Relaxed structures: P21/c Pd7Se2(001) on Pmmn Cu3Al(100)

4 cells of Pd7Se2(001) on 5 of Cu3Al(100), with [010] along [010]; the film is strained by +1.0% and −5.0% in the plane and +3.7% along its normal. The learned potential PET-MAD placed the film on the substrate, for up to three pairs of terminations. DFT then relaxed up to 6 Å on each side of the interface, with the rest of the substrate held and the rest of the film rigid, and the same atoms of each slab alone.

The interface (30 Al, 90 Cu, 84 Pd and 24 Se atoms), relaxed in r2SCAN+rVV10:
228
Lattice="0 5.0961 0 -22.4909 0 0 0 0 40.32" pbc="T T F"
Al -18.733 2.546 7.113
Al -14.235 2.546 7.113
Al -9.737 2.546 7.113
Al -5.239 2.546 7.113
Al -0.741 2.546 7.113
Cu -20.983 1.272 7.206
Cu -16.485 1.272 7.206
Cu -11.986 1.272 7.206
Cu -7.488 1.272 7.206
Cu -2.99 1.272 7.206
Cu -20.986 3.82 7.206
Cu -16.488 3.82 7.206
Cu -11.99 3.82 7.206
Cu -7.492 3.82 7.206
Cu -2.994 3.82 7.206
Cu -18.738 5.094 7.205
Cu -14.24 5.094 7.205
Cu -9.742 5.094 7.205
Cu -5.243 5.094 7.205
Cu -0.745 5.094 7.205
Al -21.757 0 9.27
Al -17.258 0 9.27
Al -12.76 0 9.27
Al -8.262 0 9.27
Al -3.764 0 9.27
Cu -19.512 1.283 9.28
Cu -15.014 1.283 9.28
Cu -10.516 1.283 9.28
Cu -6.018 1.283 9.28
Cu -1.52 1.283 9.28
Cu -21.77 2.546 9.283
Cu -17.272 2.546 9.283
Cu -12.774 2.546 9.283
Cu -8.276 2.546 9.283
Cu -3.778 2.546 9.283
Cu -19.515 3.812 9.278
Cu -15.017 3.812 9.278
Cu -10.518 3.812 9.278
Cu -6.02 3.812 9.278
Cu -1.522 3.812 9.278
Cu -20.987 1.27 11.349
Cu -16.489 1.27 11.349
Cu -11.991 1.27 11.349
Cu -7.493 1.27 11.349
Cu -2.995 1.27 11.349
Cu -20.987 3.824 11.349
Cu -16.489 3.824 11.349
Cu -11.991 3.824 11.349
Cu -7.492 3.824 11.349
Cu -2.994 3.824 11.349
Cu -18.743 5.095 11.346
Cu -14.245 5.095 11.346
Cu -9.747 5.095 11.346
Cu -5.249 5.095 11.346
Cu -0.75 5.095 11.346
Al -18.748 2.549 11.351
Al -14.25 2.549 11.351
Al -9.752 2.549 11.351
Al -5.253 2.549 11.351
Al -0.755 2.549 11.351
Al -21.775 0.005 13.443
Al -8.285 0.021 13.443
Al -3.767 0.018 13.422
Cu -19.512 1.276 13.444
Cu -15.009 1.251 13.441
Cu -10.54 1.251 13.436
Cu -6.042 1.306 13.411
Cu -1.528 1.287 13.428
Cu -17.249 2.55 13.433
Cu -12.745 2.525 13.45
Cu -21.744 2.562 13.42
Cu -8.262 2.556 13.439
Cu -3.762 2.56 13.426
Cu -19.52 3.833 13.441
Cu -15.028 3.794 13.434
Cu -10.52 3.801 13.439
Cu -6.038 3.843 13.416
Cu -1.529 3.835 13.428
Al -12.762 5.064 13.442
Al -17.272 5.088 13.455
Cu -5.26 0.061 15.434
Cu -0.768 0.035 15.539
Cu -12.026 1.216 15.546
Cu -20.99 1.282 15.497
Cu -16.481 1.294 15.493
Cu -2.963 1.295 15.527
Al -9.76 2.474 15.489
Al -18.737 2.572 15.493
Al -14.22 2.552 15.516
Al -5.264 2.594 15.475
Al -0.757 2.562 15.476
Cu -7.524 3.844 15.489
Cu -2.992 3.842 15.486
Cu -20.965 3.852 15.518
Cu -14.202 5.016 15.495
Cu -9.75 5.047 15.547
Cu -18.724 0.027 15.579
Cu -7.481 1.255 15.555
Cu -11.96 3.782 15.577
Cu -16.447 3.863 15.568
Cu -14.884 1.125 17.375
Cu -21.829 2.577 17.472
Cu -17.279 2.551 17.528
Cu -8.234 2.643 17.486
Cu -3.801 2.574 17.502
Cu -1.574 3.822 17.548
Cu -6.135 3.992 17.453
Al -3.839 5.062 17.478
Cu -10.645 1.157 17.56
Cu -19.558 1.292 17.602
Cu -6.006 1.428 17.606
Cu -10.43 3.71 17.592
Cu -19.503 3.841 17.606
Al -21.817 5.048 17.589
Al -17.248 0.039 17.681
Cu -12.756 2.442 17.659
Al -8.36 0.124 17.844
Cu -1.52 1.242 17.817
Cu -15.06 3.695 17.825
Al -12.741 4.936 17.823
Pd -16.068 1.361 19.444
Pd -4.18 1.004 19.547
Pd -21.392 1.27 19.53
Pd -9.407 1.83 19.563
Se -2.56 2.994 19.718
Pd -5.19 3.502 19.668
Pd -0.135 3.863 19.733
Pd -6.953 0.557 19.841
Se -19.526 2.892 19.849
Pd -11.549 3.575 19.808
Pd -17.169 3.893 19.81
Pd -12.213 0.982 19.977
Se -13.974 2.8 20.054
Se -7.486 3.09 20.496
Pd -1.316 1.221 20.811
Pd -18.221 1.215 21.002
Pd -14.734 4.856 21.12
Pd -9.322 4.628 21.155
Pd -20.393 4.624 21.319
Pd -3.35 4.517 21.477
Pd -15.595 2.322 21.962
Pd -4.373 2.147 22.055
Pd -21.189 2.183 22.051
Pd -10.246 2.198 22.068
Pd -12.768 3.361 22.462
Se -11.226 0.131 22.681
Se -22.431 0.222 22.667
Se -5.561 0.226 22.747
Se -16.704 0.254 22.692
Pd -18.207 3.429 22.746
Pd -1.244 3.3 22.755
Pd -6.987 3.349 22.872
Pd -8.038 0.887 23.307
Pd -13.553 0.898 23.37
Pd -19.243 0.861 23.505
Pd -2.329 0.852 23.476
Pd -20.958 3.915 24.101
Pd -15.243 3.932 24.063
Pd -9.703 3.929 24.065
Pd -4.099 3.914 24.111
Pd -22.407 1.667 24.716
Pd -16.797 1.725 24.674
Pd -11.217 1.711 24.718
Pd -5.586 1.673 24.729
Se -19.261 2.514 25.216
Se -13.638 2.514 25.216
Se -8.015 2.514 25.216
Se -2.393 2.514 25.216
Pd -17.77 4.406 25.62
Pd -12.147 4.406 25.62
Pd -6.524 4.406 25.62
Pd -0.901 4.406 25.62
Pd -20.329 0.52 26.087
Pd -14.707 0.52 26.087
Pd -9.084 0.52 26.087
Pd -3.461 0.52 26.087
Pd -21.067 3.07 26.906
Pd -15.444 3.07 26.906
Pd -9.821 3.07 26.906
Pd -4.199 3.07 26.906
Pd -18.007 1.89 27.386
Pd -12.384 1.89 27.386
Pd -6.762 1.89 27.386
Pd -1.139 1.89 27.386
Se -22.157 5.056 27.77
Se -16.535 5.056 27.77
Se -10.912 5.056 27.77
Se -5.289 5.056 27.77
Pd -18.971 4.164 28.378
Pd -13.348 4.164 28.378
Pd -7.725 4.164 28.378
Pd -2.102 4.164 28.378
Pd -20.427 1.27 28.973
Pd -14.804 1.27 28.973
Pd -9.181 1.27 28.973
Pd -3.558 1.27 28.973
Pd -22.014 3.465 29.512
Pd -16.391 3.465 29.512
Pd -10.768 3.465 29.512
Pd -5.145 3.465 29.512
Pd -17.549 0.97 29.972
Pd -11.926 0.97 29.972
Pd -6.303 0.97 29.972
Pd -0.68 0.97 29.972
Se -19.226 2.815 30.473
Se -13.603 2.815 30.473
Se -7.98 2.815 30.473
Se -2.358 2.815 30.473
Pd -20.375 4.786 31.4
Pd -14.752 4.786 31.4
Pd -9.13 4.786 31.4
Pd -3.507 4.786 31.4
Pd -21.195 2.202 31.867
Pd -15.572 2.202 31.867
Pd -9.949 2.202 31.867
Pd -4.327 2.202 31.867
Pd -17.631 4 31.907
Pd -12.008 4 31.907
Pd -6.385 4 31.907
Pd -0.762 4 31.907
Pd -18.451 1.449 32.514
Pd -12.828 1.449 32.514
Pd -7.206 1.449 32.514
Pd -1.583 1.449 32.514
Se -21.954 0.395 33.261
Se -16.331 0.395 33.261
Se -10.708 0.395 33.261
Se -5.085 0.395 33.261

The strained slab of P21/c Pd7Se2(001) alone (84 Pd and 24 Se atoms), relaxed in r2SCAN+rVV10:
108
Lattice="0 5.0961 0 -22.4909 0 0 0 0 26.88" pbc="T T F"
Se -19.423 2.995 6.53
Se -13.798 2.996 6.53
Se -8.178 2.995 6.531
Se -2.553 2.996 6.53
Pd -21.363 1.54 6.744
Pd -15.74 1.542 6.744
Pd -10.118 1.538 6.744
Pd -4.495 1.542 6.743
Pd -17.216 3.904 7.454
Pd -11.591 3.904 7.455
Pd -5.971 3.904 7.454
Pd -0.347 3.904 7.455
Pd -18.309 1.407 7.958
Pd -12.686 1.407 7.958
Pd -7.063 1.408 7.958
Pd -1.441 1.407 7.958
Pd -20.184 4.519 8.224
Pd -14.562 4.519 8.224
Pd -8.938 4.519 8.225
Pd -3.316 4.52 8.223
Pd -21.026 2.117 9.258
Pd -15.404 2.117 9.258
Pd -9.781 2.117 9.258
Pd -4.158 2.118 9.258
Se -22.419 0.168 9.541
Se -16.797 0.168 9.54
Se -11.174 0.168 9.542
Se -5.55 0.168 9.54
Pd -18.272 3.326 10.017
Pd -12.65 3.326 10.017
Pd -7.026 3.327 10.018
Pd -1.404 3.326 10.017
Pd -19.144 0.761 10.596
Pd -13.522 0.761 10.596
Pd -7.899 0.762 10.596
Pd -2.277 0.761 10.597
Pd -21.011 3.96 11.155
Pd -15.389 3.96 11.156
Pd -9.765 3.959 11.155
Pd -4.143 3.96 11.156
Pd -22.391 1.661 11.759
Pd -16.768 1.661 11.76
Pd -11.145 1.661 11.759
Pd -5.522 1.66 11.759
Se -19.266 2.529 12.291
Se -13.643 2.529 12.291
Se -8.02 2.529 12.291
Se -2.397 2.529 12.291
Pd -17.774 4.421 12.696
Pd -12.152 4.421 12.696
Pd -6.529 4.421 12.696
Pd -0.906 4.421 12.696
Pd -20.334 0.534 13.163
Pd -14.711 0.534 13.163
Pd -9.088 0.534 13.163
Pd -3.466 0.534 13.163
Pd -21.072 3.084 13.982
Pd -15.449 3.084 13.982
Pd -9.826 3.084 13.982
Pd -4.203 3.084 13.982
Pd -18.012 1.904 14.462
Pd -12.389 1.904 14.462
Pd -6.766 1.904 14.462
Pd -1.144 1.904 14.462
Se -22.162 5.07 14.846
Se -16.54 5.07 14.846
Se -10.917 5.07 14.846
Se -5.294 5.07 14.846
Pd -18.975 4.178 15.454
Pd -13.352 4.178 15.454
Pd -7.73 4.178 15.454
Pd -2.107 4.178 15.454
Pd -20.431 1.285 16.049
Pd -14.809 1.285 16.049
Pd -9.186 1.285 16.049
Pd -3.563 1.285 16.049
Pd -22.018 3.479 16.587
Pd -16.396 3.479 16.587
Pd -10.773 3.479 16.587
Pd -5.15 3.479 16.587
Pd -17.553 0.984 17.047
Pd -11.931 0.984 17.047
Pd -6.308 0.984 17.047
Pd -0.685 0.984 17.047
Se -19.231 2.83 17.548
Se -13.608 2.83 17.548
Se -7.985 2.83 17.548
Se -2.362 2.83 17.548
Pd -20.38 4.8 18.476
Pd -14.757 4.8 18.476
Pd -9.134 4.8 18.476
Pd -3.511 4.8 18.476
Pd -21.2 2.216 18.943
Pd -15.577 2.216 18.943
Pd -9.954 2.216 18.943
Pd -4.331 2.216 18.943
Pd -17.636 4.014 18.982
Pd -12.013 4.014 18.982
Pd -6.39 4.014 18.982
Pd -0.767 4.014 18.982
Pd -18.456 1.464 19.589
Pd -12.833 1.464 19.589
Pd -7.21 1.464 19.589
Pd -1.588 1.464 19.589
Se -21.959 0.41 20.336
Se -16.336 0.41 20.336
Se -10.713 0.41 20.336
Se -5.09 0.41 20.336

The interface (30 Al, 90 Cu, 84 Pd and 24 Se atoms), relaxed in r2SCAN+rVV10:
228
Lattice="0 5.0961 0 -22.4909 0 0 0 0 40.32" pbc="T T F"
Al -18.733 2.546 7.292
Al -14.235 2.546 7.292
Al -9.737 2.546 7.292
Al -5.239 2.546 7.292
Al -0.741 2.546 7.292
Cu -20.983 1.272 7.385
Cu -16.485 1.272 7.385
Cu -11.986 1.272 7.385
Cu -7.488 1.272 7.385
Cu -2.99 1.272 7.385
Cu -20.986 3.82 7.385
Cu -16.488 3.82 7.385
Cu -11.99 3.82 7.385
Cu -7.492 3.82 7.385
Cu -2.994 3.82 7.385
Cu -18.738 5.094 7.385
Cu -14.24 5.094 7.385
Cu -9.742 5.094 7.385
Cu -5.243 5.094 7.385
Cu -0.745 5.094 7.385
Al -21.757 0 9.449
Al -17.258 0 9.449
Al -12.76 0 9.449
Al -8.262 0 9.449
Al -3.764 0 9.449
Cu -19.512 1.283 9.459
Cu -15.014 1.283 9.459
Cu -10.516 1.283 9.459
Cu -6.018 1.283 9.459
Cu -1.52 1.283 9.459
Cu -21.77 2.546 9.462
Cu -17.272 2.546 9.462
Cu -12.774 2.546 9.462
Cu -8.276 2.546 9.462
Cu -3.778 2.546 9.462
Cu -19.515 3.812 9.457
Cu -15.017 3.812 9.457
Cu -10.518 3.812 9.457
Cu -6.02 3.812 9.457
Cu -1.522 3.812 9.457
Cu -20.987 1.27 11.528
Cu -16.489 1.27 11.528
Cu -11.991 1.27 11.528
Cu -7.493 1.27 11.528
Cu -2.995 1.27 11.528
Al -18.748 2.549 11.53
Al -14.25 2.549 11.53
Al -9.752 2.549 11.53
Al -5.253 2.549 11.53
Al -0.755 2.549 11.53
Cu -20.987 3.824 11.528
Cu -16.489 3.824 11.528
Cu -11.991 3.824 11.528
Cu -7.492 3.824 11.528
Cu -2.994 3.824 11.528
Cu -18.743 5.095 11.525
Cu -14.245 5.095 11.525
Cu -9.747 5.095 11.525
Cu -5.249 5.095 11.525
Cu -0.75 5.095 11.525
Al -21.77 0.014 13.635
Al -17.278 0.029 13.613
Al -12.781 0.016 13.623
Cu -6.022 1.25 13.585
Cu -19.535 1.299 13.625
Cu -15.021 1.293 13.628
Cu -10.536 1.271 13.603
Cu -1.53 1.265 13.608
Cu -8.26 2.532 13.605
Cu -3.745 2.534 13.624
Cu -21.746 2.559 13.627
Cu -17.248 2.575 13.609
Cu -12.754 2.557 13.619
Cu -19.529 3.848 13.62
Cu -15.014 3.846 13.621
Cu -10.529 3.813 13.61
Cu -6.033 3.789 13.595
Cu -1.532 3.814 13.621
Al -8.277 5.079 13.603
Al -3.763 5.071 13.619
Al -5.23 2.486 15.649
Cu -5.256 5.034 15.636
Cu -18.733 0.039 15.707
Cu -7.483 1.239 15.661
Cu -3.02 1.223 15.699
Cu -16.468 1.318 15.691
Cu -11.975 1.281 15.721
Al -9.735 2.516 15.667
Al -0.752 2.529 15.658
Al -18.74 2.595 15.661
Al -14.251 2.601 15.691
Cu -20.983 3.848 15.741
Cu -7.5 3.789 15.679
Cu -16.457 3.896 15.674
Cu -11.991 3.874 15.678
Cu -9.743 5.092 15.675
Cu -0.748 5.064 15.71
Cu -14.215 0.055 15.772
Cu -20.984 1.28 15.756
Cu -2.996 3.778 15.779
Cu -6.011 1.144 17.669
Cu -1.598 1.265 17.653
Cu -12.729 2.635 17.658
Cu -17.225 2.666 17.663
Cu -6.038 3.685 17.677
Cu -10.481 3.764 17.654
Al -17.247 0.096 17.775
Cu -10.492 1.226 17.797
Cu -19.483 1.389 17.761
Cu -15.033 1.375 17.799
Cu -8.258 2.478 17.763
Cu -21.804 2.618 17.762
Cu -1.55 3.801 17.807
Cu -19.507 3.931 17.782
Cu -15.006 3.916 17.812
Al -8.223 5.036 17.767
Al -3.847 5.039 17.816
Al -21.774 0.068 17.91
Cu -3.85 2.49 17.889
Al -12.718 0.062 17.999
Pd -0.309 1.345 19.777
Pd -17.657 1.385 19.837
Pd -6.552 2.224 19.834
Pd -5.395 4.797 19.838
Pd -8.943 0.886 19.89
Pd -2.939 0.961 19.909
Pd -12.019 1.706 19.878
Pd -16.729 3.985 19.888
Pd -11.236 4.288 19.945
Pd -20.183 0.257 20.017
Se -14.216 2.857 20.018
Pd -0.063 3.889 19.984
Pd -14.347 0.272 20.059
Se -19.543 2.945 20.081
Se -2.642 3.524 20.135
Se -8.614 3.491 20.308
Pd -4.476 2.525 21.515
Pd -21.16 2.25 21.751
Pd -15.737 2.162 21.774
Pd -10.229 2.39 21.792
Pd -12.972 3.451 22.148
Se -17.03 0.185 22.177
Se -0.201 0.392 22.237
Se -5.664 0.498 22.221
Se -11.36 0.289 22.316
Pd -18.451 3.267 22.29
Pd -7.12 3.59 22.332
Pd -1.599 3.471 22.436
Pd -8.062 1.071 22.768
Pd -2.557 0.98 22.868
Pd -19.259 0.748 22.993
Pd -13.663 0.905 22.964
Pd -21.179 4.118 23.594
Pd -15.477 4.09 23.588
Pd -4.29 4.141 23.603
Pd -9.751 4.153 23.626
Pd -0.116 1.848 24.269
Pd -16.96 1.852 24.281
Pd -11.351 1.922 24.3
Pd -5.721 1.87 24.273
Se -19.431 2.683 24.691
Se -13.789 2.681 24.712
Se -8.145 2.654 24.731
Se -2.583 2.7 24.727
Pd -17.908 4.558 25.152
Pd -12.285 4.558 25.152
Pd -6.663 4.558 25.152
Pd -1.04 4.558 25.152
Pd -20.468 0.672 25.619
Pd -14.845 0.672 25.619
Pd -9.222 0.672 25.619
Pd -3.599 0.672 25.619
Pd -21.205 3.222 26.438
Pd -15.582 3.222 26.438
Pd -9.96 3.222 26.438
Pd -4.337 3.222 26.438
Pd -18.145 2.042 26.918
Pd -12.523 2.042 26.918
Pd -6.9 2.042 26.918
Pd -1.277 2.042 26.918
Se -22.296 0.112 27.302
Se -16.673 0.112 27.302
Se -11.05 0.112 27.302
Se -5.428 0.112 27.302
Pd -19.069 4.508 27.783
Pd -13.446 4.508 27.783
Pd -7.823 4.508 27.783
Pd -2.2 4.508 27.783
Pd -20.535 1.592 28.439
Pd -14.912 1.592 28.439
Pd -9.289 1.592 28.439
Pd -3.667 1.592 28.439
Pd -22.37 3.479 29.033
Pd -16.747 3.479 29.033
Pd -11.124 3.479 29.033
Pd -5.501 3.479 29.033
Pd -17.59 0.937 29.62
Pd -11.967 0.937 29.62
Pd -6.345 0.937 29.62
Pd -0.722 0.937 29.62
Se -19.108 2.868 30.018
Se -13.486 2.868 30.018
Se -7.863 2.868 30.018
Se -2.24 2.868 30.018
Pd -20.391 4.847 30.337
Pd -14.768 4.847 30.337
Pd -9.145 4.847 30.337
Pd -3.522 4.847 30.337
Pd -21.319 2.139 31.34
Pd -15.696 2.139 31.34
Pd -10.074 2.139 31.34
Pd -4.451 2.139 31.34
Pd -17.635 4.094 31.672
Pd -12.012 4.094 31.672
Pd -6.39 4.094 31.672
Pd -0.767 4.094 31.672
Pd -18.75 1.526 32.133
Pd -13.128 1.526 32.133
Pd -7.505 1.526 32.133
Pd -1.882 1.526 32.133
Pd -20.302 4.308 32.884
Pd -14.679 4.308 32.884
Pd -9.056 4.308 32.884
Pd -3.434 4.308 32.884
Se -22.21 0.698 33.068
Se -16.588 0.698 33.068
Se -10.965 0.698 33.068
Se -5.342 0.698 33.068

The strained slab of P21/c Pd7Se2(001) alone (84 Pd and 24 Se atoms), relaxed in r2SCAN+rVV10:
108
Lattice="0 5.0961 0 -22.4909 0 0 0 0 26.88" pbc="T T F"
Se -19.723 3.13 6.594
Se -14.1 3.13 6.595
Se -8.48 3.129 6.594
Se -2.855 3.131 6.595
Pd -17.545 4.213 7.236
Pd -11.921 4.212 7.236
Pd -6.302 4.214 7.235
Pd -0.677 4.214 7.236
Pd -18.352 1.692 7.919
Pd -12.729 1.691 7.919
Pd -7.107 1.692 7.918
Pd -1.484 1.693 7.919
Pd -20.385 4.984 7.983
Pd -14.762 4.983 7.983
Pd -9.138 4.982 7.984
Pd -3.517 4.985 7.982
Pd -21.246 2.486 8.49
Pd -15.623 2.486 8.49
Pd -10.001 2.485 8.491
Pd -4.38 2.487 8.488
Se -22.403 0.446 9.289
Se -16.78 0.445 9.289
Se -11.157 0.444 9.289
Se -5.535 0.445 9.288
Pd -18.421 3.758 9.822
Pd -12.799 3.757 9.822
Pd -7.174 3.757 9.822
Pd -1.554 3.759 9.822
Pd -19.538 1.202 10.327
Pd -13.916 1.201 10.327
Pd -8.291 1.201 10.328
Pd -2.672 1.204 10.326
Pd -21.138 4.076 10.834
Pd -15.515 4.076 10.835
Pd -9.891 4.076 10.835
Pd -4.269 4.076 10.834
Pd -16.938 1.801 11.357
Pd -11.315 1.801 11.356
Pd -5.691 1.801 11.356
Pd -0.071 1.802 11.357
Se -19.439 2.793 12.088
Se -13.816 2.792 12.088
Se -8.193 2.792 12.088
Se -2.571 2.793 12.088
Pd -17.926 4.604 12.428
Pd -12.303 4.604 12.428
Pd -6.68 4.604 12.428
Pd -1.058 4.604 12.428
Pd -20.485 0.718 12.895
Pd -14.862 0.718 12.895
Pd -9.24 0.718 12.895
Pd -3.617 0.718 12.895
Pd -21.223 3.268 13.714
Pd -15.6 3.268 13.714
Pd -9.977 3.268 13.714
Pd -4.354 3.268 13.714
Pd -18.163 2.088 14.194
Pd -12.54 2.088 14.194
Pd -6.918 2.088 14.194
Pd -1.295 2.088 14.194
Se -22.314 0.157 14.578
Se -16.691 0.157 14.578
Se -11.068 0.157 14.578
Se -5.445 0.157 14.578
Pd -19.086 4.554 15.06
Pd -13.463 4.554 15.06
Pd -7.841 4.554 15.06
Pd -2.218 4.554 15.06
Pd -20.552 1.638 15.715
Pd -14.93 1.638 15.715
Pd -9.307 1.638 15.715
Pd -3.684 1.638 15.715
Pd -22.387 3.525 16.31
Pd -16.765 3.525 16.31
Pd -11.142 3.525 16.31
Pd -5.519 3.525 16.31
Pd -17.608 0.983 16.896
Pd -11.985 0.983 16.896
Pd -6.362 0.983 16.896
Pd -0.74 0.983 16.896
Se -19.126 2.914 17.295
Se -13.503 2.914 17.295
Se -7.881 2.914 17.295
Se -2.258 2.914 17.295
Pd -20.408 4.893 17.613
Pd -14.786 4.893 17.613
Pd -9.163 4.893 17.613
Pd -3.54 4.893 17.613
Pd -21.337 2.184 18.616
Pd -15.714 2.184 18.616
Pd -10.091 2.184 18.616
Pd -4.469 2.184 18.616
Pd -17.653 4.139 18.948
Pd -12.03 4.139 18.948
Pd -6.407 4.139 18.948
Pd -0.784 4.139 18.948
Pd -18.768 1.572 19.41
Pd -13.145 1.572 19.41
Pd -7.523 1.572 19.41
Pd -1.9 1.572 19.41
Pd -20.32 4.354 20.161
Pd -14.697 4.354 20.161
Pd -9.074 4.354 20.161
Pd -3.451 4.354 20.161
Se -22.228 0.744 20.345
Se -16.605 0.744 20.345
Se -10.983 0.744 20.345
Se -5.36 0.744 20.345
